Relaxed surfaces of Ta17Se3S4 (C2/m)

Miller indices refer to the conventional cell with roughly a = 50.3 Å, b = 3.3 Å, c = 13.9 Å, beta = 132.2°. A slab's termination, or an adsorbate's site, needn't be the most stable one. Unless it was free, the lattice is the bulk crystal's, which may come from another functional.

A (001) slab (8 S, 6 Se and 34 Ta atoms), relaxed in r2SCAN:
48
Lattice="3.3338 0 0 1.6669 25.1442 0 0 0 24.7424" pbc="T T F"
Se 1.667 1.541 7.729
S 1.667 4.93 8.043
S 1.667 8.234 8.211
S 1.667 11.559 8.436
Se 1.667 14.939 8.55
Se 1.667 18.369 8.822
Ta 3.334 3.27 8.995
Ta 3.334 6.525 9.146
Ta 1.667 25.074 9.059
Ta 3.334 9.818 9.347
S 1.667 21.726 9.261
Ta 3.334 13.114 9.595
Ta 3.334 16.555 9.93
Ta 3.334 19.994 10.14
Ta 3.334 23.25 10.416
Ta 1.667 1.433 10.612
Ta 1.667 4.752 10.751
Ta 1.667 8.071 10.908
Ta 1.667 11.405 11.124
Ta 1.667 14.766 11.394
Ta 1.667 18.158 11.665
Ta 1.667 21.503 11.946
Ta 1.667 24.856 12.166
Ta 3.334 3.025 12.304
Ta 3.334 6.315 12.438
Ta 3.334 9.628 12.576
Ta 3.334 12.981 12.796
Ta 3.334 16.326 13.077
Ta 3.334 19.718 13.348
Ta 3.334 23.079 13.619
Ta 1.667 1.269 13.834
Ta 1.667 4.587 13.992
Ta 1.667 7.907 14.13
Ta 1.667 11.234 14.327
Ta 1.667 14.49 14.603
Ta 1.667 17.929 14.813
Ta 1.667 21.37 15.148
Ta 1.667 24.666 15.396
S 3.334 12.758 15.481
Ta 3.334 2.815 15.597
Ta 3.334 6.069 15.748
Ta 3.334 9.41 15.684
Se 3.334 16.115 15.921
Se 3.334 19.545 16.192
S 3.334 22.925 16.306
S 1.667 1.106 16.531
S 1.667 4.41 16.699
Se 1.667 7.799 17.014

A (15 1 -3) slab (40 S, 30 Se and 170 Ta atoms), relaxed in r2SCAN with the first 48 atoms held:
240
Lattice="17.1852 0 0 6.1539 21.4762 0 0 0 24.6442" pbc="T T F"
Ta 7.324 6.896 12.172
Ta 13.787 20.343 12.249
Ta 3.782 1.53 12.29
Ta 9.489 1.478 12.301
Ta 12.381 1.461 12.333
Ta 6.683 1.573 12.295
S 1.274 1.991 12.322
Ta 17.051 4.099 12.329
Ta 2.792 4.208 12.318
Ta 5.657 4.221 12.312
Ta 8.573 4.27 12.327
S 14.544 4.583 12.349
Ta 16.058 6.814 12.334
Ta 18.91 6.843 12.308
Ta 4.584 6.871 12.289
Se 10.405 6.954 12.317
Se 6.336 9.354 12.327
Ta 15.016 9.465 12.336
Ta 17.868 9.495 12.31
Ta 3.548 9.592 12.255
S 19.381 11.725 12.295
Ta 8.168 12.038 12.318
Ta 11.084 12.087 12.333
Ta 13.949 12.1 12.326
Ta 16.875 12.209 12.315
S 5.704 12.707 12.269
S 15.466 14.318 12.322
Ta 10.058 14.735 12.349
Ta 4.36 14.847 12.311
Ta 7.251 14.83 12.343
Se 18.91 15.251 12.272
Ta 6.204 17.473 12.345
Ta 17.677 17.622 12.274
Ta 20.573 17.575 12.327
Se 15.03 17.976 12.253
Ta 19.507 20.21 12.317
Ta 16.69 20.311 12.299
S 11.302 20.838 12.281
Se 15.016 1.057 12.373
S 11.037 3.601 12.375
Ta 13.193 6.716 12.389
Ta 12.156 9.438 12.355
Ta 12.959 14.778 12.355
S 11.593 16.946 12.363
Ta 9.108 17.442 12.395
Se 7.865 19.809 12.392
Ta 22.402 20.162 12.37
Ta 9.417 9.412 12.472
Se 5.751 12.889 7.104
Se 19.104 15.694 7.123
S 9.598 10.307 7.217
Se 7.698 19.589 7.231
S 14.852 0.754 7.343
Se 14.499 4.526 7.302
S 5.812 8.898 7.315
S 19.078 11.357 7.342
Se 11.536 16.784 7.297
S 15.404 18.617 7.26
S 11.605 21.251 7.33
S 1.479 2.199 7.369
Se 10.452 6.879 7.438
S 15.228 13.919 7.378
Ta 6.838 1.827 7.605
Ta 16.837 20.635 7.622
Ta 9.689 1.772 7.668
Ta 11.273 4.213 7.651
Ta 2.827 4.294 7.661
Ta 5.636 4.282 7.71
Ta 8.52 4.353 7.658
Ta 4.48 6.791 7.66
Ta 16.027 6.764 7.703
Ta 17.696 9.293 7.67
Ta 13.828 11.861 7.698
Ta 11.136 12.146 7.749
Ta 8.196 12.259 7.733
Ta 9.99 14.67 7.717
Ta 7.279 14.96 7.702
Ta 4.403 15.058 7.711
Ta 6.172 17.484 7.698
Ta 20.639 17.768 7.671
Ta 17.733 17.884 7.687
Ta 19.504 20.278 7.692
Ta 13.987 20.62 7.72
Ta 12.513 1.617 7.809
Ta 3.898 1.675 7.769
Ta 17.154 4.149 7.832
Ta 13.157 6.76 7.846
Ta 18.859 6.808 7.773
Ta 14.874 9.296 7.772
Ta 3.416 9.431 7.77
Ta 11.92 9.357 7.777
Ta 16.687 11.943 7.81
Ta 12.88 14.561 7.839
Ta 9.032 17.402 7.805
Ta 22.394 20.213 7.781
Ta 7.311 6.946 7.906
Ta 9.219 5.745 9.82
Ta 5.747 0.231 9.94
Ta 8.668 0.326 9.937
S 3.241 0.66 9.95
Se 12.275 5.45 9.948
Ta 5.597 8.266 9.857
S 4.13 10.412 9.931
Ta 10.025 10.648 9.947
Ta 18.806 10.911 9.948
S 7.548 11.357 9.925
Ta 6.229 13.492 9.896
Se 20.766 13.843 9.881
Ta 19.591 16.267 9.872
Se 16.93 16.614 9.857
Ta 15.736 19.034 9.874
S 13.27 19.576 9.884
Ta 11.485 0.212 9.995
Ta 14.402 0.172 9.964
Ta 1.777 2.735 9.954
Ta 4.732 2.903 9.973
Ta 7.636 2.963 9.996
Ta 10.551 3.039 9.995
S 16.46 3.221 10.015
Ta 15.031 5.329 9.95
Ta 3.644 5.523 10.025
Ta 6.465 5.54 9.988
Ta 17.977 5.463 10.02
Ta 11.243 7.924 10.006
Ta 16.915 8.099 10.038
Ta 2.61 8.175 9.991
Se 8.501 8.29 10.021
Ta 12.967 10.703 10.025
Ta 15.858 10.738 10.008
S 17.381 12.994 9.954
Ta 9.143 13.469 10.023
Ta 14.897 13.478 9.978
S 13.525 15.626 10.02
Ta 11.059 16.144 9.995
Ta 5.299 16.225 9.997
Ta 8.158 16.164 10.031
Se 9.863 18.536 10.022
Ta 7.204 18.897 9.951
Ta 21.491 18.917 10.007
Ta 18.631 18.99 9.97
Se 23.212 21.297 10.016
S 13.098 2.315 10.08
Ta 14.07 8.043 10.051
Ta 11.982 13.391 10.05
Ta 8.583 0.145 14.614
Ta 11.442 0.083 14.647
Ta 5.682 0.165 14.649
S 3.216 0.682 14.624
Ta 7.598 2.839 14.622
Ta 4.758 2.918 14.594
Ta 3.773 5.606 14.62
Ta 18.068 5.57 14.636
Se 8.239 8.018 14.623
Ta 17.011 8.209 14.606
Ta 2.671 8.265 14.593
Ta 5.498 8.385 14.639
Ta 13.097 10.786 14.619
Ta 15.948 10.846 14.624
S 17.466 13.088 14.629
Ta 6.19 13.27 14.649
Ta 9.104 13.345 14.648
S 20.828 13.994 14.564
Ta 5.256 16.096 14.649
Se 16.868 16.487 14.629
Ta 18.589 18.868 14.637
Se 13.032 19.248 14.622
Ta 1.844 2.83 14.666
Ta 10.512 2.816 14.749
S 16.545 3.314 14.69
S 9.193 4.951 14.72
Ta 15.12 5.398 14.696
Ta 6.715 5.66 14.697
S 12.61 5.896 14.713
Ta 14.13 8.133 14.653
Ta 10.276 10.768 14.656
Se 4.466 10.858 14.696
Ta 18.895 10.979 14.694
Ta 12.009 13.405 14.671
Ta 14.963 13.573 14.69
S 13.5 15.648 14.694
Ta 8.072 15.982 14.707
Ta 10.993 16.078 14.705
Ta 19.524 16.136 14.68
Ta 21.449 18.794 14.674
Ta 15.691 18.888 14.693
Ta 14.335 0.041 14.772
Se 13.16 2.465 14.764
Ta 11.143 8.042 14.787
Ta 7.521 10.563 14.824
S 9.625 18.208 14.761
Ta 7.158 18.75 14.77
Se 23.15 21.171 14.787
Ta 9.429 9.362 16.738
Ta 3.861 1.748 16.805
Ta 17.239 4.365 16.834
Ta 3.583 9.548 16.798
Ta 16.772 12.159 16.812
Ta 4.228 14.691 16.835
Ta 13.863 20.382 16.839
Ta 9.462 1.348 16.942
Ta 12.338 1.25 16.933
Ta 6.751 1.638 16.927
Ta 8.544 4.05 16.911
Ta 5.605 4.162 16.895
Ta 2.913 4.447 16.946
Ta 13.325 6.877 16.875
Ta 4.821 6.951 16.867
Ta 19.052 7.012 16.872
Ta 15.067 9.501 16.871
Ta 17.899 9.544 16.942
Ta 11.104 12.027 16.934
Ta 12.842 14.633 16.875
Ta 8.908 17.164 16.925
Ta 17.686 17.572 16.863
Ta 16.722 20.301 16.946
Ta 16.229 7.015 16.974
Ta 12.26 9.517 16.984
Ta 8.22 11.955 16.986
Ta 13.914 12.014 16.984
Ta 5.467 12.095 16.993
Ta 7.051 14.536 16.976
Ta 9.903 14.481 17.039
Ta 6.058 17.15 17.022
Ta 20.576 17.506 16.952
Ta 22.347 19.9 16.957
Ta 19.441 20.016 16.973
Se 6.289 9.429 17.206
S 1.512 2.39 17.266
S 14.848 4.951 17.302
S 10.928 7.411 17.329
Se 19.427 11.782 17.342
S 15.262 14.109 17.275
S 19.073 15.554 17.301
S 11.289 16.533 17.314
Se 11.358 21.001 17.348
S 7.143 6.002 17.427
Se 15.197 18.196 17.414
S 7.49 19.168 17.384
Se 14.822 0.614 17.521
Se 10.99 3.419 17.54

A (100) slab (8 S, 6 Se and 34 Ta atoms), relaxed in r2SCAN with the first 30 atoms held:
48
Lattice="3.3338 0 0 0 13.9752 0 0 0 33.5534" pbc="T T F"
Se 1.667 2.957 11.762
Ta 0 0.894 12.081
Ta 1.667 12.501 12.148
Ta 0 10.231 12.245
Ta 1.667 7.853 12.297
S 0 5.991 12.713
Se 1.667 0.571 14.144
Ta 1.667 10.137 14.546
Ta 0 12.499 14.515
Ta 1.667 5.504 14.597
Ta 0 7.878 14.632
S 0 3.613 14.982
S 1.667 12.039 16.359
Ta 1.667 3.074 16.815
Ta 0 5.479 16.915
Ta 1.667 7.81 16.93
Ta 0 10.202 16.965
S 0 1.185 17.227
Ta 1.667 0.715 19.065
Ta 0 3.045 19.176
Ta 1.667 5.36 19.215
Ta 0 7.684 19.248
Ta 1.667 9.86 19.328
Se 0 12.455 19.307
Se 0 9.837 21.393
Ta 1.667 12.433 21.372
Ta 0 0.634 21.452
Ta 1.667 2.957 21.485
Ta 0 5.272 21.524
Ta 1.667 7.602 21.635
Ta 0 0.828 7.457
Ta 1.667 12.636 7.578
S 1.667 2.756 7.759
Se 0 10.558 7.783
Ta 1.667 0.813 9.746
Ta 0 2.926 9.691
Ta 0 12.529 9.846
Ta 1.667 10.199 9.911
Se 0 8.141 10.223
S 0 7.117 23.5
Ta 0 12.232 23.579
Ta 1.667 0.557 23.725
Ta 0 2.838 23.797
Ta 1.667 5.233 23.895
S 1.667 12.564 25.521
S 0 4.641 25.78
Ta 0 0.509 25.98
Ta 1.667 2.706 26.029

A (11 1 -2) slab (32 S, 24 Se and 136 Ta atoms), relaxed in r2SCAN with the first 75 atoms held:
192
Lattice="15.4842 0 0 -7.5776 20.8945 0 0 0 26.1333" pbc="T T F"
Ta 10.206 0.361 11.036
Ta -1.96 8.072 11.029
S 11.807 6.084 11.103
Se -0.92 12.976 11.204
Ta 0.638 18.744 11.226
Ta 9.414 3.152 11.287
Ta -2.763 10.784 11.313
S -1.045 16.655 11.369
Ta 7.391 0.555 11.502
Ta 10.674 8.316 11.451
S 8.273 5.378 11.634
Ta -3.5 13.536 11.614
Ta 9.954 11.106 11.742
Ta -2.25 18.863 11.69
Ta 6.594 3.276 11.786
Se 8.109 8.926 11.843
Se -4.509 15.992 11.916
Ta 4.584 0.747 11.974
Ta 9.13 13.812 12.018
Ta 5.85 6.055 12.069
Ta 7.1 11.382 12.146
S -4.673 19.54 12.125
Ta 3.787 3.468 12.257
Ta 8.41 16.602 12.308
S 4.645 8.263 12.391
Ta 6.363 14.134 12.446
Ta 1.764 0.871 12.472
Ta 2.962 6.174 12.533
Se 4.52 11.942 12.555
Ta 0.972 3.662 12.723
Ta 5.56 16.846 12.731
S 7.277 18.834 12.656
Se 14.512 1.329 12.849
Ta 2.221 8.915 12.837
Ta 3.499 14.395 12.853
Ta 0.14 6.384 12.988
Ta 4.901 19.695 13.025
Ta 11.452 1.52 13.186
S 1.064 11.179 13.157
Ta 2.804 17.16 13.169
Ta 13.774 3.844 13.267
Ta -0.639 9.099 13.284
S 1.1 15.08 13.296
Ta 12.747 6.564 13.428
Ta 2.024 19.875 13.465
Se 10.714 4.035 13.604
Ta -1.335 11.864 13.6
Ta -0.057 17.343 13.616
Ta 8.77 1.702 13.729
Ta -3.395 9.413 13.722
S 10.372 7.425 13.797
Se -2.355 14.317 13.898
Ta -0.797 20.085 13.92
Ta 7.979 4.493 13.981
Ta -4.198 12.125 14.007
Ta 9.239 9.657 14.145
S -2.481 17.996 14.062
Ta 5.955 1.897 14.196
S 6.837 6.719 14.328
Ta -4.935 14.877 14.307
Ta 8.519 12.447 14.435
Ta -3.686 20.204 14.384
Ta 5.158 4.617 14.479
Se 6.673 10.267 14.537
Se -5.944 17.333 14.609
Ta 3.148 2.088 14.667
Ta 7.694 15.153 14.711
Ta 4.414 7.396 14.762
Ta 5.664 12.723 14.839
S -6.109 20.881 14.819
Ta 2.351 4.809 14.951
Ta 6.975 17.943 15.002
S 3.21 9.604 15.084
Ta 4.927 15.475 15.139
Ta 0.328 2.212 15.166
Se 14.763 1.889 6.421
S 3.682 8.198 7.552
Ta 4.804 5.917 7.73
Ta 1.354 1.396 7.875
Ta 3.049 3.641 7.868
Ta 2.153 6.22 7.976
Ta 0.12 3.776 8.129
S 13.298 4.988 8.08
Se 0.264 11.328 8.148
Ta 5 17.283 8.309
Ta 14.217 0.354 8.43
Ta -0.476 6.712 8.441
Ta 1.482 8.981 8.381
Ta 3.188 15.096 8.431
S 0.656 15.652 8.38
Ta 2.264 17.606 8.597
Ta 4.189 19.962 8.552
Se 9.699 7.862 8.682
Ta -1.383 9.316 8.683
S 9.502 3.84 8.791
Ta 11.01 1.762 8.949
Ta 12.147 7.018 8.876
Se -3.334 14.387 8.862
Ta 1.328 20.157 8.905
Ta -2.084 12.076 9.049
Ta 8.039 1.835 9.092
Ta 11.45 9.781 9.092
Ta -0.607 17.648 9.132
S -2.964 18.402 9.142
Ta -1.405 20.391 9.237
Ta 10.546 12.362 9.367
Ta 5.246 2.117 9.538
Ta 7.177 4.57 9.478
Se 6.128 10.898 9.454
Ta 8.642 10.09 9.588
S 6.068 6.853 9.68
Ta 7.881 12.842 9.778
Ta 9.781 15.122 9.761
S 8.573 17.29 9.844
Ta -4.144 20.483 9.834
Ta 6.869 15.44 9.95
Ta 4.352 4.798 9.967
Se -6.783 20.788 9.997
Ta 2.452 2.315 10.112
Ta 3.684 7.61 10.113
Ta 5.038 13.171 10.236
Ta 6.349 18.484 10.314
Ta 1.529 5.003 10.353
Ta -0.324 2.332 10.461
S 2.524 9.872 10.48
S 2.633 13.831 10.523
Ta 0.816 7.756 10.643
Ta 4.265 15.948 10.564
Ta 12.861 0.455 10.74
Ta -1.325 5.177 10.711
Ta 3.515 18.608 10.849
Se 12.491 3.034 10.925
Ta 0.124 10.554 10.872
Ta 1.384 15.986 10.915
Ta 1.521 7.494 15.212
Se 3.042 13.224 15.253
S 5.948 20.205 15.321
Ta -0.493 4.99 15.43
Ta 4.174 18.206 15.379
Ta -1.321 7.676 15.529
Ta 0.762 10.288 15.541
Se 13.022 2.684 15.622
Ta 2.071 15.69 15.576
Ta 11.145 0.123 15.74
Ta 10.147 2.831 15.843
Ta 1.378 18.499 15.799
Ta 8.218 0.356 16.013
S -0.614 12.292 16.006
S -0.32 16.409 15.968
Ta 12.169 5.198 16.072
Ta 11.359 7.94 16.057
Ta -2.074 10.212 16.129
Ta -2.93 13.092 16.157
Ta -1.484 18.722 16.347
Se 9.093 5.194 16.406
Ta 10.713 10.82 16.375
Ta 7.342 2.983 16.463
Ta 6.416 5.706 16.551
Ta 5.498 0.589 16.67
S 9.118 8.948 16.72
Ta 7.864 11.113 16.687
Ta 9.761 13.41 16.677
Ta 4.526 3.24 16.836
Ta 2.553 0.828 16.914
Ta 9.013 16.175 16.87
S -3.764 19.576 16.852
Se -3.973 15.362 16.998
Ta 7.11 13.88 17.079
Ta 3.645 5.826 17.184
S 5.231 7.792 17.267
Ta 2.881 8.508 17.285
Ta 1.788 3.538 17.355
Ta 4.269 14.145 17.387
Ta 6.233 16.46 17.356
Ta 0.823 6.149 17.526
Ta 5.518 19.224 17.546
Se 5.506 11.849 17.585
S 0.292 1.533 17.718
Ta -0.981 3.636 17.716
Ta -0.103 8.777 17.738
Ta 3.602 16.921 17.766
Se 7.975 18.406 17.759
Ta -2.082 6.625 17.857
Ta 9.699 1.367 18.029
S 1.609 10.459 17.997
Ta 2.658 19.525 17.971
Ta 0.801 17.237 18.057
S 11.969 0.382 18.334
Se 1.959 14.916 18.321
Ta -0.019 20.23 18.325
Se 12.342 4.477 18.761
S -1.251 18.205 18.857
